Relaxed structures from a DFT study of interstitial H near the interface of SiO2 on Si(110)

They can include metastable forms and reference structures, such as a clean host or a free molecule. Learned potentials proposed many of the starting structures, and made any amorphous part.

A periodic cell (H7O73Si152, charge -1), relaxed in r2SCAN:
232
Lattice="10.8886 0 0 0 11.5491 0 -0.1241 0.8352 31.0585" pbc="T T T"
Si 1.526 4.099 0.537
Si 1.505 0.317 0.615
Si 7.933 2.159 0.618
Si 7.964 6.079 0.642
Si 2.871 6.048 0.682
Si 1.44 7.9 0.675
Si 2.73 9.87 0.706
Si 6.633 0.21 0.829
Si 2.911 2.201 0.767
Si 6.674 4.131 0.844
Si 8.075 9.927 0.81
Si 6.694 8.035 0.86
Si 9.507 2.201 2.419
Si 0.035 4.116 2.434
Si 0.018 0.299 2.492
Si 9.523 6.039 2.45
Si -0.004 7.958 2.549
Si 9.547 9.911 2.621
Si 4.074 6.04 2.698
Si 4.001 9.882 2.692
Si 5.354 0.249 2.76
Si 4.056 2.206 2.788
Si 5.406 4.119 2.779
Si 5.39 7.992 2.776
Si 8.19 2.198 4.434
Si 1.3 0.278 4.507
Si 1.291 4.124 4.477
Si 8.194 6.039 4.46
Si 1.298 7.964 4.528
Si 6.824 0.271 4.575
Si 2.642 2.202 4.619
Si 6.835 4.121 4.598
Si 2.654 6.045 4.555
Si 6.836 7.971 4.599
Si 2.64 9.892 4.575
Si 8.189 9.9 4.558
Si 9.508 2.179 6.394
Si 10.853 4.12 6.431
Si 9.503 6.049 6.43
Si 4.066 6.051 6.449
Si -0.019 0.268 6.459
Si 5.42 0.269 6.471
Si 4.065 2.204 6.491
Si 5.433 4.131 6.495
Si -0.026 7.967 6.474
Si 5.431 7.975 6.491
Si 4.05 9.896 6.47
Si 9.513 9.895 6.494
Si 8.111 2.169 8.284
Si 1.371 4.129 8.346
Si 6.774 0.249 8.385
Si 1.321 0.284 8.412
Si 2.707 2.19 8.402
Si 6.794 4.108 8.413
Si 8.143 6.037 8.363
Si 2.718 6.059 8.377
Si 1.351 7.981 8.396
Si 6.785 7.962 8.42
Si 2.699 9.914 8.407
Si 8.144 9.887 8.411
Si 10.779 0.412 10.3
Si 4.058 2.195 10.328
Si 9.314 2.475 10.275
H 8.33 3.841 10.274
Si 5.426 4.111 10.327
Si 0.038 4.173 10.276
Si 4.067 6.04 10.313
Si 9.522 6.057 10.277
Si -0.028 8 10.315
Si 5.424 7.969 10.348
Si 4.062 9.895 10.339
Si 9.539 9.949 10.31
Si 5.425 11.819 10.324
Si 2.683 2.184 12.238
Si 1.362 4.134 12.212
Si 6.797 4.109 12.238
Si 8.154 6.037 12.198
Si 2.708 6.064 12.237
Si 1.339 7.986 12.249
Si 8.168 9.884 12.224
Si 1.305 11.822 12.198
Si 6.786 11.784 12.25
Si 8.116 2.162 12.263
Si 6.799 7.971 12.274
Si 2.691 9.914 12.267
Si 4.073 2.179 14.129
Si 9.526 2.172 14.125
Si -0.026 4.114 14.12
Si 5.407 4.117 14.147
Si 4.086 6.074 14.145
Si 9.502 6.056 14.12
Si -0.017 7.971 14.189
Si 5.422 7.996 14.209
Si 4.032 9.898 14.223
Si 9.503 9.886 14.167
Si -0.01 11.805 14.16
Si 5.413 11.811 14.156
Si 1.455 4.099 15.956
Si 8.076 6.046 15.99
Si 2.711 6.062 16.035
Si 2.768 2.156 16.067
Si 8.21 2.197 16.051
Si 6.781 4.092 16.055
Si 8.085 9.902 16.055
Si 1.326 11.837 16.108
Si 6.786 11.849 16.064
Si 1.298 7.962 16.162
Si 6.712 7.986 16.191
Si 2.672 9.887 16.181
Si 9.499 5.932 17.814
Si 9.631 2.324 17.947
Si 0.173 4.186 17.858
Si 4.118 2.176 18.011
Si 5.457 4.104 18.009
Si 4.03 5.979 17.969
Si 10.679 7.957 18.011
Si 9.418 9.959 17.96
Si -0.046 11.816 18.043
Si 5.457 11.791 18.004
Si 5.289 7.933 18.154
Si 3.993 9.966 18.163
O 8.594 5.511 19.141
H 3.22 2.185 19.207
O 8.609 2.755 19.178
O 0.999 4.334 19.3
O 3.1 5.944 19.331
O 6.422 11.707 19.344
O 6.37 4.122 19.397
O 8.531 10.084 19.358
O 0.86 11.605 19.41
O 6.095 7.66 19.594
O 3.133 10.274 19.557
Si 7.953 4.137 19.719
Si 1.902 5.329 20.211
Si 0.279 7.918 20.294
Si 7.43 10.841 20.256
Si 1.768 10.654 20.358
O 1.032 6.56 20.799
O 1.056 9.264 20.771
H 9.845 7.939 20.949
Si 6.109 8.178 21.116
O 6.662 9.699 21.113
O 8.261 4.141 21.284
O 8.093 11.88 21.307
O 2.498 4.507 21.461
O 1.963 11.458 21.741
O 4.626 8.215 21.787
O 6.978 7.199 22.097
O 3.112 2.099 22.38
O 4.96 3.986 22.367
Si 3.363 3.69 22.522
Si 8.73 4.602 22.735
Si 7.707 0.832 22.794
O 6.616 2.016 22.794
O 9.192 6.162 22.814
Si 2.093 0.976 22.942
O 9.976 3.718 23.233
Si 8.1 7.271 23.279
O 0.719 1.69 23.423
Si 6.091 3.416 23.392
Si 4.445 8.334 23.392
O 8.416 8.866 23.445
O 9.041 1.274 23.566
O 7.38 4.372 23.625
O 7.02 11.169 23.581
O 3.199 9.271 23.766
Si 10.221 2.291 23.963
O 4.125 6.859 24.002
O 5.817 8.927 24.036
O 2.938 4.058 24.053
Si 7.228 9.711 24.197
O 2.689 11.773 24.253
H 0.362 9.21 24.621
O 0.782 10.073 24.612
O 5.343 3.269 24.833
O 7.823 6.853 24.843
Si 2.382 10.261 24.755
Si 3.894 3.796 25.345
Si 3.611 6.695 25.534
O 10.136 2.541 25.57
O 2.006 6.958 25.626
O 7.6 9.914 25.758
O 10.291 7.167 25.909
O 9.085 4.889 26.123
O 4.001 5.23 26.102
Si 8.813 6.483 26.076
H 6.703 0.706 26.285
O 3.254 2.676 26.299
O 2.857 10.016 26.29
O 4.369 7.843 26.368
Si 9.468 3.441 26.739
Si 0.81 7.029 26.711
Si 6.779 10.883 26.784
O 5.306 10.282 26.951
Si 4.071 9.276 27.064
O 8.126 2.8 27.393
O 8.14 7.044 27.429
O 1.367 1.297 27.571
Si 2.645 2.267 27.727
O 0.879 5.739 27.652
O 1.025 8.29 27.683
O 10.474 3.577 28.003
O 7.481 10.851 28.239
O 9.863 12.015 28.347
O 2.177 3.618 28.496
O 9.695 9.412 28.493
O 3.738 1.469 28.618
Si 0.797 4.455 28.607
O 3.859 8.901 28.625
O 7.367 4.951 28.687
Si 0.541 12.113 28.749
O 5.919 2.834 28.833
Si 7.442 3.353 28.759
Si 7.412 6.55 28.781
O 5.904 7.143 28.853
Si 0.368 9.169 28.853
O 1.118 10.605 28.91
Si 8.937 10.79 28.889
Si 4.759 7.994 29.632
Si 4.804 2.048 29.689
O 8.294 2.911 30.075
O 0.564 4.872 30.15
O 8.293 6.975 30.084
O 0.676 1.325 30.173
O 0.484 8.498 30.313
O 3.759 6.995 30.423
O 5.535 0.885 30.538
O 8.861 10.869 30.493
O 5.52 8.994 30.642
H 3.539 10.705 30.615
O 4.005 3.028 30.695
H 5.599 5.029 30.762

A periodic cell (H7O73Si152, charge -1), relaxed in r2SCAN:
232
Lattice="10.8886 0 0 0 11.5491 0 -0.1241 0.8352 31.0585" pbc="T T T"
Si 1.531 4.099 0.542
Si 1.509 0.32 0.62
Si 7.938 2.165 0.628
Si 7.97 6.082 0.642
Si 2.876 6.048 0.691
Si 1.446 7.9 0.68
Si 2.734 9.872 0.709
Si 6.64 0.214 0.836
Si 2.917 2.204 0.776
Si 8.08 9.929 0.814
Si 6.679 4.135 0.86
Si 6.699 8.037 0.862
Si 9.51 2.205 2.431
Si 0.041 4.118 2.44
Si 9.527 6.04 2.449
Si 0.021 0.302 2.496
Si 0.004 7.958 2.556
Si 9.553 9.911 2.625
Si 4.08 6.038 2.707
Si 4.011 9.887 2.69
Si 5.359 0.255 2.764
Si 4.064 2.214 2.797
Si 5.419 4.122 2.804
Si 5.392 7.992 2.775
Si 8.185 2.207 4.443
Si 1.314 0.285 4.503
Si 1.302 4.128 4.48
Si 8.189 6.035 4.45
Si 1.32 7.965 4.529
Si 6.827 0.276 4.58
Si 2.657 2.209 4.634
Si 6.826 4.123 4.644
Si 2.675 6.042 4.576
Si 6.836 7.968 4.6
Si 2.649 9.899 4.571
Si 8.184 9.901 4.557
Si -0.02 0.268 6.444
Si 9.513 2.182 6.396
Si 10.851 4.127 6.424
Si 9.513 6.067 6.404
Si 5.421 0.283 6.475
Si 4.093 2.24 6.502
Si 4.097 6.006 6.469
Si -0.017 7.977 6.462
Si 5.419 7.965 6.484
Si 4.061 9.9 6.462
Si 9.512 9.896 6.489
Si 5.526 4.121 6.626
Si 8.167 2.147 8.323
Si 8.162 6.107 8.325
Si 1.347 0.271 8.373
Si 6.777 0.265 8.389
Si 2.7 2.197 8.391
Si 1.344 4.125 8.353
Si 2.706 6.05 8.371
Si 1.349 7.974 8.387
Si 6.771 7.986 8.406
Si 2.711 9.898 8.397
Si 8.134 9.899 8.403
Si 6.971 4.125 8.676
H 7.951 4.134 10.055
Si 5.415 0.279 10.318
Si 4.024 2.189 10.33
Si 9.502 2.193 10.261
Si -0.035 4.125 10.266
Si 9.494 6.048 10.263
Si 4.029 6.056 10.315
Si -0.014 7.963 10.318
Si 5.417 7.968 10.343
Si 4.063 9.896 10.336
Si 9.52 9.891 10.309
Si -0.019 11.821 10.305
Si 5.348 4.122 10.361
Si 2.664 2.188 12.243
Si 8.134 2.196 12.182
Si 1.324 4.131 12.197
Si 6.78 4.124 12.219
Si 8.138 6.05 12.19
Si 2.683 6.059 12.237
Si 8.154 9.894 12.227
Si 1.327 11.803 12.242
Si 6.789 11.811 12.231
Si 1.331 7.986 12.261
Si 6.784 7.98 12.272
Si 2.704 9.898 12.273
Si 4.066 2.184 14.13
Si 9.507 2.187 14.09
Si -0.038 4.121 14.119
Si 4.079 6.06 14.137
Si 9.487 6.06 14.114
Si 5.416 11.821 14.145
Si 5.417 4.109 14.152
Si -0.031 7.975 14.192
Si 5.412 7.988 14.207
Si 4.04 9.901 14.224
Si 9.487 9.887 14.171
Si -0.034 11.81 14.166
Si 8.203 2.199 16.028
Si 1.447 4.103 15.954
Si 8.068 6.046 15.989
Si 2.708 6.061 16.031
Si 2.762 2.161 16.068
Si 6.774 4.091 16.067
Si 8.069 9.902 16.056
Si 1.315 11.844 16.108
Si 6.776 11.853 16.061
Si 1.294 7.965 16.157
Si 6.699 7.982 16.192
Si 2.665 9.895 16.175
Si 9.492 5.935 17.811
Si 9.623 2.325 17.929
Si 0.165 4.188 17.856
Si 4.11 2.179 18.015
Si 5.449 4.107 18.021
Si 4.02 5.98 17.97
Si 10.674 7.959 18.008
Si 9.409 9.958 17.957
Si -0.056 11.818 18.042
Si 5.449 11.795 18.003
Si 5.277 7.934 18.154
Si 3.983 9.971 18.161
O 8.581 2.757 19.143
O 8.584 5.513 19.137
H 3.209 2.184 19.209
O 0.989 4.332 19.3
O 3.086 5.943 19.33
O 6.417 11.706 19.34
O 6.358 4.131 19.413
O 8.526 10.083 19.357
O 0.846 11.606 19.411
O 6.085 7.664 19.593
O 3.122 10.28 19.553
Si 7.947 4.137 19.713
Si 1.89 5.328 20.212
Si 0.27 7.92 20.292
Si 7.425 10.842 20.255
Si 1.757 10.656 20.358
O 1.02 6.559 20.796
O 1.049 9.263 20.768
H 9.834 7.942 20.943
Si 6.102 8.18 21.117
O 6.655 9.701 21.111
O 8.287 4.122 21.272
O 8.088 11.882 21.304
O 2.487 4.508 21.462
O 1.953 11.458 21.741
O 4.62 8.218 21.789
O 6.972 7.2 22.095
O 3.101 2.099 22.377
O 4.949 3.985 22.36
Si 3.353 3.689 22.521
Si 8.732 4.6 22.726
Si 7.701 0.833 22.791
O 6.607 2.015 22.787
O 9.188 6.162 22.801
Si 2.085 0.976 22.943
O 9.974 3.723 23.244
Si 8.098 7.269 23.275
O 0.711 1.689 23.425
Si 6.084 3.417 23.382
Si 4.442 8.336 23.394
O 8.413 8.864 23.442
O 9.032 1.281 23.564
O 7.372 4.376 23.603
O 7.017 11.168 23.578
O 3.197 9.274 23.77
Si 10.215 2.293 23.967
O 4.122 6.859 24.003
O 5.815 8.927 24.036
O 2.934 4.056 24.054
Si 7.227 9.711 24.196
O 2.684 11.774 24.253
H 0.359 9.213 24.647
O 0.78 10.074 24.622
O 5.343 3.274 24.826
O 7.828 6.848 24.839
Si 2.38 10.263 24.761
Si 3.894 3.796 25.344
Si 3.609 6.695 25.536
O 10.133 2.536 25.575
O 2.005 6.958 25.628
O 7.601 9.915 25.755
O 10.292 7.165 25.912
O 9.084 4.886 26.126
O 4 5.23 26.101
Si 8.813 6.481 26.077
O 3.26 2.675 26.3
O 2.862 10.02 26.294
H 6.703 12.254 26.284
O 4.368 7.844 26.369
Si 9.469 3.439 26.745
Si 0.81 7.03 26.715
Si 6.782 10.883 26.785
O 5.311 10.278 26.955
Si 4.074 9.276 27.068
O 8.13 2.799 27.403
O 8.137 7.044 27.427
O 1.373 1.298 27.574
Si 2.652 2.268 27.73
O 0.882 5.742 27.658
O 1.027 8.294 27.683
O 10.48 3.578 28.005
O 7.488 10.854 28.237
O 9.869 12.017 28.351
O 2.183 3.621 28.496
O 9.699 9.414 28.498
O 3.744 1.471 28.622
Si 0.802 4.455 28.612
O 3.86 8.899 28.629
O 7.369 4.953 28.689
O 5.924 2.836 28.843
Si 7.446 3.355 28.769
Si 7.412 6.551 28.782
Si 0.547 12.115 28.754
O 5.904 7.143 28.854
Si 0.373 9.171 28.857
O 1.124 10.607 28.914
Si 8.942 10.793 28.892
Si 4.762 7.995 29.637
Si 4.808 2.049 29.696
O 8.301 2.918 30.084
O 8.294 6.977 30.084
O 0.683 1.328 30.176
O 0.57 4.87 30.154
O 0.492 8.498 30.316
O 3.764 6.998 30.432
O 5.54 0.887 30.545
O 8.864 10.872 30.496
O 5.528 8.997 30.641
H 3.54 10.709 30.615
O 4.007 3.028 30.701
H 5.6 5.029 30.781

A periodic cell (H7O73Si152, net moment 1 μB), relaxed in r2SCAN:
232
Lattice="10.8886 0 0 0 11.5491 0 -0.1241 0.8352 31.0585" pbc="T T T"
Si 1.544 4.104 0.516
Si 1.525 0.32 0.592
Si 7.951 2.162 0.596
Si 7.983 6.083 0.629
Si 2.928 2.206 0.748
Si 2.888 6.053 0.667
Si 1.458 7.904 0.661
Si 2.748 9.872 0.684
Si 6.651 0.214 0.818
Si 6.695 4.135 0.834
Si 6.713 8.039 0.848
Si 8.093 9.93 0.797
Si 9.534 2.204 2.384
Si 0.058 4.12 2.414
Si 9.548 6.043 2.433
Si 0.043 0.303 2.472
Si 0.021 7.963 2.541
Si 9.572 9.915 2.605
Si 5.368 0.252 2.748
Si 4.094 6.046 2.682
Si 4.017 9.886 2.673
Si 4.072 2.21 2.772
Si 5.421 4.122 2.767
Si 5.408 7.997 2.762
Si 8.212 2.198 4.387
Si 8.217 6.042 4.437
Si 1.32 0.283 4.488
Si 1.314 4.133 4.455
Si 2.681 6.049 4.542
Si 1.324 7.968 4.521
Si 8.211 9.907 4.537
Si 6.844 0.276 4.557
Si 2.661 2.21 4.605
Si 6.864 4.121 4.576
Si 6.867 7.975 4.575
Si 2.664 9.899 4.562
Si 9.527 2.196 6.346
Si -0.009 0.274 6.432
Si -0.015 4.13 6.404
Si 4.101 6.056 6.433
Si 9.518 6.053 6.412
Si 4.098 9.892 6.443
Si 5.453 0.28 6.464
Si 4.085 2.206 6.479
Si 5.463 4.125 6.474
Si -0.011 7.971 6.46
Si 5.469 7.973 6.463
Si 9.53 9.9 6.474
Si 8.148 2.199 8.246
Si 1.395 0.252 8.336
Si 1.391 4.149 8.312
Si 8.15 6.055 8.344
Si 6.792 0.273 8.4
Si 2.723 2.202 8.39
Si 6.798 4.127 8.405
Si 2.751 6.065 8.354
Si 1.365 7.972 8.378
Si 6.785 7.975 8.412
Si 2.751 9.88 8.374
Si 8.149 9.896 8.385
Si 9.79 2.202 9.882
Si 0.046 4.183 10.231
Si 4.059 2.196 10.324
Si 5.423 4.116 10.322
Si 4.068 6.048 10.309
Si 9.503 6.054 10.271
Si -0.011 7.974 10.309
Si 5.428 7.973 10.345
Si 4.064 9.893 10.336
Si 9.508 9.896 10.304
Si 0.047 11.769 10.255
Si 5.42 11.823 10.319
H 8.771 2.187 11.187
Si 2.678 2.192 12.233
Si 1.327 4.123 12.209
Si 2.694 6.047 12.228
Si 8.145 6.045 12.209
Si 8.155 9.89 12.238
Si 1.326 11.814 12.239
Si 6.716 4.167 12.286
Si 1.327 7.969 12.258
Si 6.78 7.975 12.279
Si 2.692 9.892 12.27
Si 6.71 11.749 12.283
Si 7.892 2.179 12.533
Si 4.045 2.174 14.142
Si -0.043 4.119 14.128
Si 9.484 6.053 14.133
Si 9.513 2.183 14.19
Si 5.358 4.126 14.194
Si 4.04 6.078 14.161
Si -0.033 7.965 14.2
Si 5.401 7.985 14.217
Si 9.484 9.88 14.178
Si -0.038 11.801 14.168
Si 5.362 11.788 14.192
Si 3.994 9.875 14.251
Si 1.428 4.097 15.973
Si 8.056 6.041 16.001
Si 2.738 2.154 16.079
Si 8.184 2.19 16.1
Si 6.759 4.089 16.081
Si 2.677 6.065 16.055
Si 8.064 9.895 16.063
Si 1.298 11.833 16.12
Si 6.76 11.839 16.081
Si 1.259 7.956 16.188
Si 6.691 7.978 16.199
Si 2.634 9.875 16.2
Si 9.473 5.927 17.831
Si 0.147 4.182 17.881
Si 4.089 2.168 18.023
Si 9.609 2.316 17.99
Si 5.423 4.099 18.032
Si 4.005 5.981 17.986
Si 10.648 7.949 18.038
Si 9.394 9.952 17.974
Si 5.431 11.786 18.021
Si -0.068 11.807 18.063
Si 5.274 7.927 18.166
Si 3.973 9.957 18.175
O 8.547 5.504 19.138
H 3.183 2.173 19.212
O 8.586 2.751 19.213
O 0.99 4.332 19.309
O 3.068 5.962 19.339
O 6.338 4.106 19.412
O 8.496 10.083 19.357
O 0.854 11.587 19.412
O 6.396 11.711 19.355
O 6.087 7.661 19.596
O 3.12 10.258 19.567
Si 7.921 4.135 19.743
Si 1.886 5.328 20.23
Si 0.26 7.914 20.323
Si 7.406 10.845 20.27
Si 1.759 10.645 20.374
O 1.005 6.55 20.818
O 1.045 9.256 20.786
H 9.822 7.945 20.969
Si 6.098 8.175 21.124
O 6.638 9.701 21.117
O 8.234 4.16 21.3
O 8.083 11.882 21.307
O 2.502 4.504 21.463
O 1.963 11.461 21.743
O 4.614 8.204 21.788
O 6.978 7.199 22.094
O 3.12 2.098 22.379
O 4.964 3.992 22.374
Si 3.369 3.689 22.53
Si 8.726 4.609 22.749
Si 7.708 0.837 22.799
O 6.625 2.027 22.795
O 9.193 6.168 22.818
Si 2.099 0.979 22.946
O 9.975 3.718 23.223
Si 8.1 7.279 23.28
O 0.726 1.698 23.415
Si 6.095 3.422 23.402
Si 4.44 8.333 23.395
O 8.411 8.874 23.436
O 9.049 1.271 23.561
O 7.382 4.379 23.646
O 7.016 11.176 23.583
O 3.192 9.269 23.767
Si 10.226 2.293 23.956
O 4.133 6.857 24.006
O 5.814 8.932 24.028
O 2.94 4.057 24.058
Si 7.224 9.717 24.195
O 2.691 11.772 24.254
H 0.352 9.221 24.64
O 0.778 10.081 24.617
O 5.345 3.268 24.839
O 7.828 6.864 24.844
Si 2.378 10.262 24.758
Si 3.897 3.798 25.35
Si 3.62 6.697 25.539
O 10.147 2.546 25.562
O 2.016 6.964 25.624
O 7.597 9.915 25.756
O 10.302 7.178 25.902
O 9.1 4.897 26.114
O 4.005 5.231 26.108
Si 8.825 6.491 26.069
H 6.716 0.714 26.289
O 3.259 2.677 26.303
O 2.856 10.015 26.291
O 4.379 7.848 26.37
Si 9.478 3.447 26.728
Si 0.819 7.031 26.705
Si 6.781 10.888 26.781
O 5.304 10.296 26.945
Si 4.076 9.282 27.06
O 8.131 2.808 27.374
O 8.158 7.047 27.427
O 1.372 1.294 27.565
O 0.888 5.735 27.64
Si 2.649 2.265 27.727
O 1.035 8.285 27.688
O 10.477 3.578 27.999
O 7.482 10.846 28.238
O 9.866 12.013 28.335
O 2.179 3.612 28.503
O 9.699 9.409 28.488
O 3.738 1.466 28.624
Si 0.802 4.455 28.598
O 3.87 8.909 28.625
Si 7.448 3.356 28.739
O 7.369 4.955 28.685
Si 0.542 12.111 28.739
O 5.928 2.83 28.817
Si 7.426 6.553 28.772
O 5.922 7.154 28.848
Si 0.372 9.168 28.849
O 1.12 10.605 28.914
Si 8.942 10.788 28.877
Si 4.775 8.002 29.622
Si 4.816 2.048 29.678
O 8.302 2.909 30.055
O 0.571 4.88 30.142
O 8.31 6.974 30.077
O 0.676 1.326 30.165
O 0.486 8.501 30.314
O 3.781 6.998 30.417
O 5.55 0.888 30.533
O 8.877 10.873 30.484
O 5.533 9 30.639
H 3.564 10.705 30.6
O 4.031 3.035 30.692
H 5.612 5.038 30.762

A periodic cell (H7O73Si152, net moment 1 μB), relaxed in r2SCAN:
232
Lattice="10.8886 0 0 0 11.5491 0 -0.1241 0.8352 31.0585" pbc="T T T"
Si 1.526 4.101 0.527
Si 1.504 0.319 0.603
Si 7.929 2.16 0.613
Si 7.962 6.082 0.634
Si 2.87 6.05 0.673
Si 1.439 7.901 0.666
Si 2.728 9.871 0.696
Si 6.632 0.21 0.824
Si 2.91 2.203 0.758
Si 6.674 4.134 0.837
Si 8.074 9.928 0.8
Si 6.693 8.037 0.854
Si 9.506 2.203 2.415
Si 0.033 4.118 2.426
Si 9.521 6.042 2.444
Si 0.017 0.3 2.483
Si -0.004 7.96 2.543
Si 9.546 9.911 2.613
Si 4.074 6.043 2.691
Si 3.998 9.884 2.684
Si 5.35 0.25 2.754
Si 4.055 2.208 2.78
Si 5.403 4.12 2.772
Si 5.387 7.995 2.77
Si 8.185 2.198 4.428
Si 1.3 0.279 4.495
Si 1.29 4.127 4.466
Si 2.653 6.047 4.546
Si 8.191 6.043 4.452
Si 1.297 7.965 4.522
Si 8.186 9.901 4.549
Si 6.822 0.271 4.566
Si 2.639 2.205 4.609
Si 6.836 4.124 4.588
Si 6.832 7.974 4.594
Si 2.639 9.894 4.569
Si -0.027 0.27 6.442
Si 9.508 2.188 6.387
Si 10.853 4.125 6.418
Si 4.057 6.054 6.445
Si 9.499 6.05 6.423
Si 5.422 0.275 6.465
Si 4.061 2.205 6.481
Si 5.425 4.133 6.475
Si 5.429 7.974 6.488
Si 10.86 7.967 6.467
Si 4.05 9.902 6.466
Si 9.51 9.895 6.485
Si 8.114 2.173 8.287
Si 1.362 4.13 8.335
Si 1.333 0.291 8.377
Si 6.766 0.251 8.389
Si 2.712 2.202 8.399
Si 6.776 4.109 8.388
Si 8.142 6.035 8.358
Si 2.718 6.057 8.38
Si 1.348 7.979 8.388
Si 6.776 7.959 8.42
Si 2.701 9.907 8.406
Si 8.134 9.886 8.395
Si -0.04 0.305 10.302
Si 4.059 2.197 10.329
Si 9.409 2.339 10.271
H 8.46 3.666 10.307
Si 5.434 4.111 10.328
Si 0.036 4.169 10.274
Si 4.071 6.041 10.313
Si 9.523 6.065 10.277
Si -0.015 7.999 10.315
Si 5.423 7.971 10.349
Si 4.057 9.896 10.339
Si 9.504 9.921 10.309
Si 5.419 11.819 10.324
Si 2.688 2.197 12.241
Si 1.353 4.136 12.22
Si 8.155 6.036 12.204
Si 2.709 6.062 12.233
Si 8.158 9.882 12.24
Si 1.319 11.829 12.235
Si 6.777 11.784 12.246
Si 8.119 2.163 12.261
Si 6.785 4.109 12.26
Si 1.335 7.983 12.257
Si 6.79 7.967 12.275
Si 2.693 9.907 12.268
Si 4.07 2.181 14.139
Si 9.529 2.182 14.129
Si -0.025 4.122 14.131
Si 4.079 6.075 14.148
Si 9.5 6.057 14.128
Si 5.401 4.119 14.166
Si -0.018 7.972 14.198
Si 5.419 7.995 14.212
Si 4.03 9.902 14.227
Si 9.5 9.886 14.176
Si -0.018 11.807 14.177
Si 5.413 11.816 14.162
Si 1.456 4.103 15.966
Si 2.71 6.065 16.041
Si 8.073 6.05 15.995
Si 2.767 2.16 16.078
Si 8.205 2.199 16.05
Si 6.78 4.095 16.069
Si 8.081 9.903 16.062
Si 1.325 11.84 16.119
Si 6.784 11.85 16.069
Si 1.296 7.965 16.17
Si 6.706 7.988 16.197
Si 2.671 9.891 16.187
Si 9.497 5.937 17.82
Si 9.63 2.327 17.949
Si 0.17 4.19 17.868
Si 4.116 2.178 18.023
Si 5.451 4.108 18.025
Si 4.026 5.984 17.978
Si 10.679 7.959 18.021
Si 9.416 9.958 17.969
Si 5.456 11.794 18.012
Si -0.051 11.817 18.054
Si 5.286 7.935 18.164
Si 3.993 9.97 18.171
O 8.583 5.515 19.137
H 3.211 2.183 19.212
O 8.59 2.76 19.16
O 0.998 4.335 19.304
O 3.086 5.953 19.329
O 6.428 11.71 19.341
O 6.364 4.129 19.408
O 8.527 10.082 19.359
O 0.859 11.605 19.412
O 6.096 7.663 19.595
O 3.129 10.28 19.556
Si 7.95 4.141 19.726
Si 1.899 5.33 20.221
Si 0.278 7.92 20.308
Si 7.429 10.844 20.264
Si 1.767 10.658 20.367
O 1.025 6.558 20.805
O 1.058 9.265 20.773
H 9.839 7.946 20.952
Si 6.107 8.18 21.122
O 6.654 9.703 21.11
O 8.281 4.137 21.282
O 8.095 11.883 21.307
O 2.504 4.507 21.46
O 1.965 11.463 21.743
O 4.622 8.213 21.786
O 6.98 7.2 22.094
O 3.115 2.1 22.379
O 4.963 3.988 22.365
Si 3.368 3.691 22.526
Si 8.738 4.605 22.738
Si 7.711 0.836 22.797
O 6.62 2.02 22.79
O 9.195 6.167 22.81
Si 2.097 0.981 22.948
O 9.982 3.724 23.24
Si 8.102 7.274 23.28
O 0.724 1.696 23.424
Si 6.094 3.419 23.392
Si 4.442 8.336 23.393
O 8.415 8.868 23.444
O 9.046 1.279 23.564
O 7.382 4.377 23.619
O 7.023 11.172 23.58
O 3.196 9.273 23.765
Si 10.225 2.294 23.965
O 4.127 6.859 24.003
O 5.816 8.93 24.03
O 2.942 4.06 24.055
Si 7.227 9.714 24.198
O 2.692 11.774 24.256
H 0.354 9.22 24.629
O 0.779 10.079 24.61
O 5.348 3.272 24.833
O 7.826 6.853 24.842
Si 2.378 10.262 24.756
Si 3.899 3.799 25.347
Si 3.615 6.696 25.536
O 10.139 2.539 25.573
O 2.01 6.959 25.628
O 7.594 9.915 25.759
O 10.294 7.169 25.908
O 9.087 4.89 26.123
O 4.005 5.232 26.104
Si 8.816 6.484 26.074
H 6.704 0.711 26.286
O 3.258 2.679 26.301
O 2.852 10.014 26.291
O 4.373 7.846 26.369
Si 9.469 3.442 26.738
Si 0.812 7.03 26.709
Si 6.774 10.887 26.783
O 5.3 10.29 26.952
Si 4.069 9.279 27.062
O 8.126 2.803 27.392
O 8.143 7.043 27.428
O 1.367 1.297 27.569
Si 2.645 2.268 27.725
O 0.881 5.739 27.651
O 1.025 8.289 27.685
O 10.472 3.577 28.006
O 7.475 10.852 28.24
O 9.86 12.016 28.343
O 2.175 3.615 28.502
O 9.691 9.412 28.491
O 3.734 1.469 28.621
Si 0.796 4.455 28.604
O 3.857 8.903 28.625
O 7.367 4.953 28.697
Si 0.537 12.113 28.743
O 5.922 2.833 28.836
Si 7.444 3.354 28.756
Si 7.415 6.552 28.777
Si 0.364 9.17 28.849
O 5.908 7.148 28.856
O 1.114 10.606 28.916
Si 8.934 10.791 28.882
Si 4.758 7.997 29.626
Si 4.803 2.048 29.685
O 8.295 2.911 30.076
O 0.561 4.874 30.148
O 8.295 6.979 30.084
O 0.669 1.327 30.169
O 0.478 8.499 30.313
O 3.761 6.995 30.422
O 5.53 0.885 30.54
O 8.862 10.871 30.49
O 5.512 8.996 30.646
H 3.544 10.706 30.612
O 4.01 3.03 30.698
H 5.59 5.033 30.764
